Relaxed crystal structures

Cs2LiCeF6 (Fm-3m), relaxed in r2SCAN+U:
{"group": "Fm-3m", "cell": {"a": 8.94}, "sites": [["Cs", "8c", 0.25, 0.25, 0.25], ["Li", "4a", 0, 0, 0], ["Ce", "4b", 0.5, 0.5, 0.5], ["F", "24e", 0.2422, 0, 0]]}

LiTl2CeF6 (Fm-3m), relaxed in r2SCAN+U:
{"group": "Fm-3m", "cell": {"a": 8.688}, "sites": [["Tl", "8c", 0.25, 0.25, 0.25], ["Li", "4a", 0, 0, 0], ["Ce", "4b", 0.5, 0.5, 0.5], ["F", "24e", 0.2368, 0, 0]]}

LiAg2CeF6 (Fm-3m), relaxed in r2SCAN+U:
{"group": "Fm-3m", "cell": {"a": 8.358}, "sites": [["Ag", "8c", 0.25, 0.25, 0.25], ["Li", "4a", 0, 0, 0], ["Ce", "4b", 0.5, 0.5, 0.5], ["F", "24e", 0.2332, 0, 0]]}

LiAg2CeF6 (Fm-3m), relaxed in HSE06:
{"group": "Fm-3m", "cell": {"a": 8.489}, "sites": [["Ag", "8c", 0.25, 0.25, 0.25], ["Li", "4a", 0, 0, 0], ["Ce", "4b", 0.5, 0.5, 0.5], ["F", "24e", 0.2346, 0, 0]]}
